Relaxed crystal structures

Ti3AuH3 (Pm-3n), relaxed in r2SCAN:
{"group": "Pm-3n", "cell": {"a": 5.269}, "sites": [["Ti", "6c", 0.25, 0, 0.5], ["Au", "2a", 0, 0, 0], ["H", "6d", 0.25, 0.5, 0]]}

Ti3SbH3 (Pm-3n), relaxed in r2SCAN:
{"group": "Pm-3n", "cell": {"a": 5.351}, "sites": [["Ti", "6c", 0.25, 0, 0.5], ["Sb", "2a", 0, 0, 0], ["H", "6d", 0.25, 0.5, 0]]}

Nb3AuH3 (Pm-3n), relaxed in r2SCAN:
{"group": "Pm-3n", "cell": {"a": 5.416}, "sites": [["Nb", "6c", 0.25, 0, 0.5], ["Au", "2a", 0, 0, 0], ["H", "6d", 0.25, 0.5, 0]]}

YAuH2 (Cmcm), relaxed in r2SCAN:
{"group": "Cmcm", "cell": {"a": 3.78, "b": 14.827, "c": 3.802}, "sites": [["Y", "4c", 0, 0.167, 0.25], ["Au", "4c", 0, 0.4276, 0.25], ["H", "4c", 0, 0.7495, 0.25], ["H", "4c", 0, 0.9317, 0.25]]}

BaAuH3 (P4/mbm), relaxed in r2SCAN:
{"group": "P4/mbm", "cell": {"a": 5.835, "c": 4.161}, "sites": [["Ba", "2a", 0, 0, 0], ["Au", "2c", 0, 0.5, 0.5], ["H", "2d", 0, 0.5, 0], ["H", "4h", 0.2112, 0.7112, 0.5]]}

Ba3Au2H8 (I4/mmm), relaxed in r2SCAN:
{"group": "I4/mmm", "cell": {"a": 3.945, "c": 24.945}, "sites": [["Ba", "2b", 0, 0, 0.5], ["Ba", "4e", 0, 0, 0.316], ["Au", "4e", 0, 0, 0.089], ["H", "4e", 0, 0, 0.1626], ["H", "8g", 0, 0.5, 0.0821], ["H", "4d", 0, 0.5, 0.25]]}

RaAuH3 (P4/mbm), relaxed in r2SCAN:
{"group": "P4/mbm", "cell": {"a": 5.889, "c": 4.435}, "sites": [["Ra", "2a", 0, 0, 0], ["Au", "2c", 0, 0.5, 0.5], ["H", "2d", 0, 0.5, 0], ["H", "4h", 0.2057, 0.7057, 0.5]]}

Na2AuH3 (Immm), relaxed in r2SCAN:
{"group": "Immm", "cell": {"a": 3.702, "b": 3.887, "c": 11.419}, "sites": [["Na", "4i", 0, 0, 0.3637], ["Au", "2a", 0, 0, 0], ["H", "2d", 0.5, 0, 0.5], ["H", "4i", 0, 0, 0.1486]]}

Na2AuH3 (R-3m), relaxed in r2SCAN:
{"group": "R-3m", "cell": {"a": 3.529, "c": 23.531}, "sites": [["Na", "6c", 0, 0, 0.225], ["Au", "3a", 0, 0, 0], ["H", "3b", 0, 0, 0.5], ["H", "6c", 0, 0, 0.0695]]}

Na2AuH3 (I-4m2), relaxed in r2SCAN:
{"group": "I-4m2", "cell": {"a": 3.315, "c": 15.443}, "sites": [["Na", "4e", 0, 0, 0.3468], ["Au", "2a", 0, 0, 0], ["H", "4e", 0, 0, 0.1063], ["H", "2c", 0, 0.5, 0.25]]}

K2AuH5 (P4/mmm), relaxed in PBE:
{"group": "P4/mmm", "cell": {"a": 5.744, "c": 4.426}, "sites": [["K", "2e", 0, 0.5, 0.5], ["Au", "1a", 0, 0, 0], ["H", "4j", 0.2024, 0.2024, 0], ["H", "1d", 0.5, 0.5, 0.5]]}

Na2AuH3 (R-3m), relaxed in PBE:
{"group": "R-3m", "cell": {"a": 3.592, "c": 23.642}, "sites": [["Na", "6c", 0, 0, 0.2251], ["Au", "3a", 0, 0, 0], ["H", "3b", 0, 0, 0.5], ["H", "6c", 0, 0, 0.0697]]}
